Relaxed surfaces of NbSi (Cmcm)

Miller indices refer to the conventional cell with roughly a = 3.5 Å, b = 9.5 Å, c = 3.7 Å. A slab's termination, or an adsorbate's site, needn't be the most stable one. Unless it was free, the lattice is the bulk crystal's, which may come from another functional.

A (111) slab (6 Nb and 6 Si atoms), relaxed in RPBE:
12
Lattice="5.0613 0 0 -1.2379 5.0089 0 0 0 20.5954" pbc="T T F"
Si 0.177 4.782 7.321
Nb 1.359 2.347 7.819
Si 3.836 2.944 7.879
Nb 3.843 0.295 8.176
Si 0.036 2.002 9.889
Nb 0.046 4.612 10.135
Nb 2.539 2.593 10.461
Si 3.787 0.194 10.706
Nb -0.02 1.901 12.419
Si 3.811 4.261 12.716
Nb 1.227 4.857 12.776
Si 2.408 2.423 13.274

A (111) slab with H added as an adsorbate (1 H, 6 Nb and 6 Si atoms), relaxed in RPBE with the first 6 atoms held:
13
Lattice="5.0613 0 0 -1.2379 5.0089 0 0 0 20.5954" pbc="T T F"
Si 0.177 4.782 6.071
Nb 1.359 2.347 6.569
Si 3.836 2.944 6.629
Nb 3.843 0.295 6.926
Si 0.036 2.002 8.639
Nb 0.046 4.612 8.885
Nb 2.546 2.591 9.213
Si 3.765 0.2 9.466
Nb 0.042 1.969 11.172
Si 3.792 4.303 11.367
Nb 1.243 4.757 11.601
Si 2.553 2.358 12.007
H 0.322 3.358 12.595

A (111) slab with H added as an adsorbate (1 H, 6 Nb and 6 Si atoms), relaxed in RPBE with the first 6 atoms held:
13
Lattice="5.0613 0 0 -1.2379 5.0089 0 0 0 20.5954" pbc="T T F"
Si 0.177 4.782 6.071
Nb 1.359 2.347 6.569
Si 3.836 2.944 6.629
Nb 3.843 0.295 6.926
Si 0.036 2.002 8.639
Nb 0.046 4.612 8.885
Nb 2.535 2.604 9.266
Si 3.773 0.206 9.48
Nb 0.029 1.866 11.151
Si 3.915 4.241 11.356
Nb 1.327 4.861 11.648
Si 2.444 2.436 12.118
H 1.949 3.731 13.145

A (111) slab with H added as an adsorbate (1 H, 6 Nb and 6 Si atoms), relaxed in RPBE with the first 6 atoms held:
13
Lattice="5.0613 0 0 -1.2379 5.0089 0 0 0 20.5954" pbc="T T F"
Si 0.177 4.782 6.071
Nb 1.359 2.347 6.569
Si 3.836 2.944 6.629
Nb 3.843 0.295 6.926
Si 0.036 2.002 8.639
Nb 0.046 4.612 8.885
Nb 2.542 2.582 9.217
Si 3.79 0.181 9.481
Nb -0.024 1.918 11.153
Si 3.877 4.322 11.614
Nb 1.256 4.911 11.641
Si 2.454 2.472 12.035
H 0.056 4.482 13.015

A (111) slab with N added as an adsorbate (1 N, 6 Nb and 6 Si atoms), relaxed in RPBE with the first 6 atoms held:
13
Lattice="5.0613 0 0 -1.2379 5.0089 0 0 0 20.5954" pbc="T T F"
Si 0.177 4.782 6.071
Nb 1.359 2.347 6.569
Si 3.836 2.944 6.629
Nb 3.843 0.295 6.926
Si 0.036 2.002 8.639
Nb 0.046 4.612 8.885
Nb 2.564 2.591 9.214
Si 3.777 0.184 9.478
Si 3.916 4.085 11.246
Nb -0.082 1.714 11.316
Nb 1.356 4.841 11.663
Si 2.277 2.47 12.185
N 3.512 1.341 12.736
